Relaxed structures from a DFT study of Ir(CH2CHCH2)(CH2CHCH) adsorbed on Al/Ir-terminated IrAl(110)

They can include metastable forms and reference structures, such as a clean host or a free molecule. Learned potentials proposed many of the starting structures, and made any amorphous part.

A slab (Al32C6H9Ir33), relaxed in rev-vdW-DF2 with the first 32 atoms held:
80
Lattice="10.4141 0 0 -3.4714 9.8185 0 0 0 25" pbc="T T F"
Ir 0.868 1.227 6
Al 3.471 1.227 6
Ir 6.075 1.227 6
Al 8.678 1.227 6
Al 0 3.682 6
Ir 2.603 3.682 6
Al 5.207 3.682 6
Ir 7.81 3.682 6
Ir -0.868 6.136 6
Al 1.736 6.136 6
Ir 4.339 6.136 6
Al 6.943 6.136 6
Al -1.736 8.591 6
Ir 0.868 8.591 6
Al 3.471 8.591 6
Ir 6.075 8.591 6
Al 0 0 8.126
Ir 2.603 0 8.126
Al 5.207 0 8.126
Ir 7.81 0 8.126
Ir -0.868 2.455 8.126
Al 1.736 2.455 8.126
Ir 4.339 2.455 8.126
Al 6.943 2.455 8.126
Al -1.736 4.909 8.126
Ir 0.868 4.909 8.126
Al 3.471 4.909 8.126
Ir 6.075 4.909 8.126
Ir -2.603 7.364 8.126
Al 0 7.364 8.126
Ir 2.603 7.364 8.126
Al 5.207 7.364 8.126
Ir 6.078 1.22 10.202
Ir 0.819 1.251 10.218
Ir 2.572 3.705 10.214
Ir 7.841 3.664 10.216
Ir -0.827 6.125 10.225
Ir 4.366 6.115 10.212
Al -1.73 8.607 10.239
Ir 0.879 8.585 10.196
Al 3.479 8.58 10.248
Ir 6.075 8.588 10.195
Al 3.461 1.215 10.259
Al 8.655 1.206 10.299
Al -0.001 3.698 10.301
Al 5.219 3.669 10.272
Al 1.759 6.144 10.297
Al 6.953 6.131 10.298
Ir 4.314 2.421 12.253
Ir 6.079 4.862 12.306
Ir -2.56 7.445 12.259
Ir 2.655 7.396 12.279
Ir 4.319 9.741 12.287
Ir -0.883 9.796 12.272
Al 1.777 2.393 12.413
Ir -0.845 2.49 12.378
Ir 0.919 4.887 12.449
Al 3.505 4.911 12.436
Al -1.739 5.067 12.444
Al 10.391 0.021 12.511
Al 6.869 2.323 12.518
Al 5.264 7.331 12.509
Al 0.05 7.394 12.476
Al 1.703 9.8 12.55
Ir 7.984 3.67 14.296
C -0.506 2.93 14.416
C 0.657 3.844 14.503
C 0.586 5.27 14.592
H -0.382 5.716 14.841
H 1.593 3.382 14.857
H 5.286 4.798 14.955
H 1.446 5.8 15.008
H -0.378 2.046 15.059
C 6.083 4.203 15.395
H 5.775 3.219 15.764
H 7.333 5.941 15.831
C 7.212 4.859 15.94
C 8.272 4.031 16.412
H -1.208 4.489 16.74
H 8.029 3.079 16.897

A slab (Al32C6H9Ir33), relaxed in rev-vdW-DF2 with the first 32 atoms held:
80
Lattice="10.4141 0 0 -3.4714 9.8185 0 0 0 25" pbc="T T F"
Ir 0.868 1.227 6
Al 3.471 1.227 6
Ir 6.075 1.227 6
Al 8.678 1.227 6
Al 0 3.682 6
Ir 2.603 3.682 6
Al 5.207 3.682 6
Ir 7.81 3.682 6
Ir -0.868 6.136 6
Al 1.736 6.136 6
Ir 4.339 6.136 6
Al 6.943 6.136 6
Al -1.736 8.591 6
Ir 0.868 8.591 6
Al 3.471 8.591 6
Ir 6.075 8.591 6
Al 0 0 8.126
Ir 2.603 0 8.126
Al 5.207 0 8.126
Ir 7.81 0 8.126
Ir -0.868 2.455 8.126
Al 1.736 2.455 8.126
Ir 4.339 2.455 8.126
Al 6.943 2.455 8.126
Al -1.736 4.909 8.126
Ir 0.868 4.909 8.126
Al 3.471 4.909 8.126
Ir 6.075 4.909 8.126
Ir -2.603 7.364 8.126
Al 0 7.364 8.126
Ir 2.603 7.364 8.126
Al 5.207 7.364 8.126
Ir 0.898 1.21 10.216
Ir 6.043 1.251 10.214
Ir 2.645 3.67 10.225
Ir 7.838 3.66 10.212
Ir -0.868 6.133 10.195
Ir 4.351 6.13 10.196
Al 6.95 6.126 10.248
Al 1.741 6.152 10.239
Ir 0.819 8.614 10.218
Ir 6.078 8.584 10.201
Al 3.471 1.243 10.301
Al 8.69 1.214 10.272
Al 0.01 3.677 10.298
Al 5.231 3.689 10.298
Al -1.759 8.57 10.299
Al 3.461 8.579 10.259
Ir 9.55 2.408 12.306
Ir 6.127 4.941 12.279
Ir 0.912 4.992 12.259
Ir 2.589 7.341 12.272
Ir 7.79 7.286 12.287
Ir 4.314 9.785 12.254
Ir 2.625 0.035 12.378
Ir 4.39 2.432 12.449
Al 6.976 2.456 12.436
Al 1.734 2.614 12.443
Al 1.777 9.756 12.413
Al -1.679 4.878 12.507
Al 3.522 4.939 12.477
Al -0.024 7.385 12.511
Al 6.869 9.687 12.518
Al 5.174 7.346 12.55
Ir 1.04 1.219 14.294
C 2.961 0.472 14.416
C 4.127 1.383 14.503
C 4.06 2.809 14.595
H 3.093 3.257 14.844
H 5.062 0.917 14.856
H 8.771 2.395 14.95
H 4.922 3.335 15.011
H -0.386 9.406 15.059
C 9.557 1.783 15.389
H 9.231 0.805 15.755
H 0.421 3.498 15.829
C 0.282 2.419 15.937
C 1.327 1.573 16.411
H 2.267 2.015 16.743
H 1.066 0.624 16.893

A slab (Al32C6H9Ir33), relaxed in rev-vdW-DF2 with the first 32 atoms held:
80
Lattice="10.4141 0 0 -3.4714 9.8185 0 0 0 25" pbc="T T F"
Ir 0.868 1.227 6
Al 3.471 1.227 6
Ir 6.075 1.227 6
Al 8.678 1.227 6
Al 0 3.682 6
Ir 2.603 3.682 6
Al 5.207 3.682 6
Ir 7.81 3.682 6
Ir -0.868 6.136 6
Al 1.736 6.136 6
Ir 4.339 6.136 6
Al 6.943 6.136 6
Al -1.736 8.591 6
Ir 0.868 8.591 6
Al 3.471 8.591 6
Ir 6.075 8.591 6
Al 0 0 8.126
Ir 2.603 0 8.126
Al 5.207 0 8.126
Ir 7.81 0 8.126
Ir -0.868 2.455 8.126
Al 1.736 2.455 8.126
Ir 4.339 2.455 8.126
Al 6.943 2.455 8.126
Al -1.736 4.909 8.126
Ir 0.868 4.909 8.126
Al 3.471 4.909 8.126
Ir 6.075 4.909 8.126
Ir -2.603 7.364 8.126
Al 0 7.364 8.126
Ir 2.603 7.364 8.126
Al 5.207 7.364 8.126
Ir 0.88 1.201 10.203
Al 8.662 1.217 10.236
Ir 6.036 1.261 10.212
Ir 2.606 3.683 10.236
Ir 7.814 3.684 10.19
Ir -0.835 6.113 10.22
Ir 4.339 6.143 10.203
Al 6.952 6.145 10.241
Ir 0.838 8.606 10.204
Ir 6.078 8.588 10.189
Al 3.46 1.221 10.318
Al 0.015 3.682 10.325
Al 5.215 3.71 10.293
Al 1.744 6.131 10.316
Al -1.74 8.577 10.294
Al 3.469 8.611 10.256
Ir 7.822 0.018 12.27
Ir 9.476 2.373 12.259
Ir 6.14 4.974 12.269
Ir 7.805 7.32 12.271
Ir 2.642 7.432 12.271
Al 1.605 2.34 12.405
Ir 4.366 2.446 12.387
Al -1.708 4.872 12.449
Al 0.007 7.366 12.411
Ir -0.816 9.803 12.425
Al 5.255 0.019 12.492
Al 6.927 2.47 12.488
Ir 0.898 4.929 12.458
Al 3.559 5.004 12.481
Al 6.944 9.756 12.492
Al 5.225 7.406 12.554
Ir 2.614 3.509 14.227
C 4.365 2.316 14.454
C 0.322 5.37 14.544
C 2.596 0.387 14.565
H -0.757 5.548 14.701
H 0.87 6.266 14.876
H 1.57 0.39 14.971
H -0.403 9.311 15.014
C 3.344 1.582 15.099
H 5.152 2.775 15.062
H 0.076 3.325 15.277
C 0.781 4.165 15.266
C 1.884 4.134 16.149
H 3.35 1.618 16.201
H 2.406 5.066 16.396
H 1.949 3.345 16.902

A slab (Al32C6H9Ir33), relaxed in rev-vdW-DF2 with the first 32 atoms held:
80
Lattice="10.4141 0 0 -3.4714 9.8185 0 0 0 25" pbc="T T F"
Ir 0.868 1.227 6
Al 3.471 1.227 6
Ir 6.075 1.227 6
Al 8.678 1.227 6
Al 0 3.682 6
Ir 2.603 3.682 6
Al 5.207 3.682 6
Ir 7.81 3.682 6
Ir -0.868 6.136 6
Al 1.736 6.136 6
Ir 4.339 6.136 6
Al 6.943 6.136 6
Al -1.736 8.591 6
Ir 0.868 8.591 6
Al 3.471 8.591 6
Ir 6.075 8.591 6
Al 0 0 8.126
Ir 2.603 0 8.126
Al 5.207 0 8.126
Ir 7.81 0 8.126
Ir -0.868 2.455 8.126
Al 1.736 2.455 8.126
Ir 4.339 2.455 8.126
Al 6.943 2.455 8.126
Al -1.736 4.909 8.126
Ir 0.868 4.909 8.126
Al 3.471 4.909 8.126
Ir 6.075 4.909 8.126
Ir -2.603 7.364 8.126
Al 0 7.364 8.126
Ir 2.603 7.364 8.126
Al 5.207 7.364 8.126
Ir 0.866 1.226 10.195
Ir 6.109 1.21 10.217
Al 0.012 3.68 10.247
Ir 2.622 3.666 10.205
Ir 7.821 3.685 10.194
Ir -0.858 6.13 10.198
Ir 4.303 6.151 10.219
Al -1.745 8.583 10.242
Ir 0.904 8.556 10.232
Ir 6.029 8.631 10.225
Al 3.474 1.219 10.29
Al 8.688 1.25 10.3
Al 5.215 3.676 10.277
Al 1.728 6.114 10.297
Al 6.949 6.149 10.26
Al 3.459 8.582 10.309
Ir -0.8 2.492 12.281
Ir 4.373 2.453 12.305
Ir 0.849 4.853 12.282
Ir 6.091 4.948 12.258
Ir -2.581 7.389 12.27
Ir -0.938 9.761 12.263
Al 3.479 4.868 12.425
Al 5.292 7.361 12.405
Al 1.578 9.782 12.425
Ir 4.286 9.754 12.427
Al 10.377 0.013 12.523
Al 1.779 2.42 12.505
Al 7.059 2.592 12.463
Al -0.012 7.314 12.496
Ir 2.62 7.344 12.462
Al -1.728 4.953 12.552
Ir 6.18 1.299 14.281
C 3.758 9.348 14.411
C 3.222 6.844 14.54
C 2.788 8.206 14.492
H 4.286 6.637 14.716
H 1.806 8.428 14.932
H 2.554 6.107 14.994
H 3.882 2.897 15.129
H 4.585 9.275 15.132
C 4.574 2.158 15.532
H 6.177 3.606 15.822
H 4.099 1.259 15.939
C 5.853 2.573 15.979
C 6.796 1.553 16.335
H 7.833 1.837 16.522
H 6.447 0.679 16.895

A slab (Al32C6H9Ir33), relaxed in rev-vdW-DF2 with the first 32 atoms held:
80
Lattice="10.4141 0 0 -3.4714 9.8185 0 0 0 25" pbc="T T F"
Ir 0.868 1.227 6
Al 3.471 1.227 6
Ir 6.075 1.227 6
Al 8.678 1.227 6
Al 0 3.682 6
Ir 2.603 3.682 6
Al 5.207 3.682 6
Ir 7.81 3.682 6
Ir -0.868 6.136 6
Al 1.736 6.136 6
Ir 4.339 6.136 6
Al 6.943 6.136 6
Al -1.736 8.591 6
Ir 0.868 8.591 6
Al 3.471 8.591 6
Ir 6.075 8.591 6
Al 0 0 8.126
Ir 2.603 0 8.126
Al 5.207 0 8.126
Ir 7.81 0 8.126
Ir -0.868 2.455 8.126
Al 1.736 2.455 8.126
Ir 4.339 2.455 8.126
Al 6.943 2.455 8.126
Al -1.736 4.909 8.126
Ir 0.868 4.909 8.126
Al 3.471 4.909 8.126
Ir 6.075 4.909 8.126
Ir -2.603 7.364 8.126
Al 0 7.364 8.126
Ir 2.603 7.364 8.126
Al 5.207 7.364 8.126
Ir 0.878 1.23 10.2
Ir 6.13 1.186 10.231
Al 0.012 3.7 10.241
Ir 2.608 3.678 10.188
Al 5.205 3.66 10.248
Ir 7.809 3.684 10.189
Al 1.722 6.124 10.242
Ir 4.334 6.126 10.196
Ir -0.914 6.168 10.229
Ir 0.865 8.595 10.196
Al 3.489 1.233 10.255
Al 8.7 1.231 10.302
Al 6.932 6.151 10.318
Al -1.75 8.598 10.33
Al 3.473 8.572 10.295
Ir 6.072 8.594 10.255
Ir 2.676 0.061 12.289
Ir 4.346 2.446 12.269
Ir -0.822 2.547 12.254
Ir 6.038 4.829 12.269
Ir 0.853 4.927 12.259
Ir 2.54 7.31 12.26
Al 0.109 0.133 12.442
Al 8.658 4.92 12.435
Al 5.108 7.226 12.413
Al -0.011 7.387 12.428
Al 5.242 0 12.502
Ir 7.846 0.03 12.454
Al 6.945 2.459 12.453
Al 3.43 4.856 12.545
Ir 7.775 7.378 12.484
Al 1.767 2.51 12.561
Ir 6.007 8.542 14.302
C 8.031 0.418 14.464
C -1.936 6.768 14.47
H -1.605 5.718 14.601
H 3.422 7.651 14.619
H 8.375 1.418 14.753
H -1.087 7.395 14.793
C 7.281 7.033 15.296
C 4.173 7.972 15.355
H 6.635 6.172 15.498
C 4.411 9.358 15.569
C 7.168 8.192 16.097
H -2.411 8.899 16.137
H 4.311 7.28 16.193
H 4.671 9.727 16.567
H 6.517 8.186 16.975
